Relaxed crystal structures

Ho5Os4Ge10 (P4/mbm), relaxed in r2SCAN:
{"group": "P4/mbm", "cell": {"a": 12.995, "c": 4.284}, "sites": [["Ho", "2a", 0, 0, 0], ["Ho", "4h", 0.1176, 0.6176, 0.5], ["Ho", "4h", 0.3274, 0.8274, 0.5], ["Os", "8i", 0.0187, 0.2468, 0], ["Ge", "4g", 0.4322, 0.9322, 0], ["Ge", "8i", 0.1644, 0.8005, 0], ["Ge", "8j", 0.0079, 0.1582, 0.5]]}

Li4Ho5Ni4Ge6 (P4/mbm), relaxed in r2SCAN:
{"group": "P4/mbm", "cell": {"a": 12.471, "c": 4.251}, "sites": [["Ho", "2a", 0, 0, 0], ["Ho", "4h", 0.107, 0.607, 0.5], ["Ho", "4h", 0.3181, 0.8181, 0.5], ["Ni", "8i", 0.0305, 0.2433, 0], ["Ge", "4g", 0.4298, 0.9298, 0], ["Ge", "8i", 0.15, 0.8, 0], ["Li", "8j", -0.0484, 0.1578, 0.5]]}

Ho5Ir4Si10 (P4/mbm), relaxed in r2SCAN:
{"group": "P4/mbm", "cell": {"a": 12.573, "c": 4.233}, "sites": [["Ho", "2a", 0, 0, 0], ["Ho", "4h", 0.1145, 0.6145, 0.5], ["Ho", "4h", 0.325, 0.825, 0.5], ["Ir", "8i", 0.0199, 0.2446, 0], ["Si", "4g", 0.4335, 0.9335, 0], ["Si", "8i", 0.1639, 0.7986, 0], ["Si", "8j", 0.0024, 0.157, 0.5]]}

Li7Ho2Ir4B6 (P4/mbm), relaxed in PBEsol:
{"group": "P4/mbm", "cell": {"a": 10.667, "c": 4.003}, "sites": [["Li", "2a", 0, 0, 0], ["Ho", "4h", 0.1079, 0.6079, 0.5], ["Li", "4h", 0.3216, 0.8216, 0.5], ["Ir", "8i", 0.0408, 0.2501, 0], ["B", "4g", 0.4438, 0.9438, 0], ["B", "8i", 0.1575, 0.777, 0], ["Li", "8j", 0.1316, 0.0977, 0.5]]}

Na2Ho3Ir4Ge10 (P4/mbm), relaxed in r2SCAN:
{"group": "P4/mbm", "cell": {"a": 12.875, "c": 4.422}, "sites": [["Ho", "2a", 0, 0, 0], ["Na", "4h", 0.1138, 0.6138, 0.5], ["Ho", "4h", 0.3271, 0.8271, 0.5], ["Ir", "8i", 0.026, 0.2412, 0], ["Ge", "4g", 0.4306, 0.9306, 0], ["Ge", "8i", 0.1605, 0.7957, 0], ["Ge", "8j", 0.0076, 0.1558, 0.5]]}

Ho8Mg5Ni6 (P4/mbm), relaxed in r2SCAN:
{"group": "P4/mbm", "cell": {"a": 15.393, "c": 3.532}, "sites": [["Mg", "2a", 0, 0, 0], ["Ho", "4h", 0.0951, 0.5951, 0.5], ["Ho", "4h", 0.3525, 0.8525, 0.5], ["Ni", "8i", 0.0061, 0.301, 0], ["Ni", "4g", 0.4485, 0.9485, 0], ["Mg", "8i", 0.156, 0.7944, 0], ["Ho", "8j", 0.0159, 0.174, 0.5]]}

Sr2Ho3Ir4Ge10 (P4/mbm), relaxed in r2SCAN:
{"group": "P4/mbm", "cell": {"a": 13.058, "c": 4.412}, "sites": [["Ho", "2a", 0, 0, 0], ["Sr", "4h", 0.1124, 0.6124, 0.5], ["Ho", "4h", 0.325, 0.825, 0.5], ["Ir", "8i", 0.0255, 0.2389, 0], ["Ge", "4g", 0.4276, 0.9276, 0], ["Ge", "8i", 0.1612, 0.7975, 0], ["Ge", "8j", 0.0103, 0.154, 0.5]]}

Na2Ho3Ir4Sn4Si6 (P4/mbm), relaxed in PBEsol:
{"group": "P4/mbm", "cell": {"a": 12.574, "c": 4.704}, "sites": [["Ho", "2a", 0, 0, 0], ["Na", "4h", 0.1044, 0.6044, 0.5], ["Ho", "4h", 0.3242, 0.8242, 0.5], ["Ir", "8i", 0.0212, 0.2491, 0], ["Si", "4g", 0.4308, 0.9308, 0], ["Si", "8i", 0.168, 0.8019, 0], ["Sn", "8j", -0.0204, 0.1686, 0.5]]}

Sr2Ho3Ir4Ge4Si6 (P4/mbm), relaxed in r2SCAN:
{"group": "P4/mbm", "cell": {"a": 12.708, "c": 4.465}, "sites": [["Ho", "2a", 0, 0, 0], ["Sr", "4h", 0.1139, 0.6139, 0.5], ["Ho", "4h", 0.3249, 0.8249, 0.5], ["Ir", "8i", 0.0241, 0.2414, 0], ["Si", "4g", 0.4285, 0.9285, 0], ["Si", "8i", 0.1641, 0.7974, 0], ["Ge", "8j", 0.0069, 0.1554, 0.5]]}

Sr2Ho3Ir4Si10 (P4/mbm), relaxed in r2SCAN:
{"group": "P4/mbm", "cell": {"a": 12.727, "c": 4.334}, "sites": [["Ho", "2a", 0, 0, 0], ["Sr", "4h", 0.1132, 0.6132, 0.5], ["Ho", "4h", 0.3247, 0.8247, 0.5], ["Ir", "8i", 0.0238, 0.2388, 0], ["Si", "4g", 0.4293, 0.9293, 0], ["Si", "8i", 0.1628, 0.7978, 0], ["Si", "8j", 0.0083, 0.1543, 0.5]]}
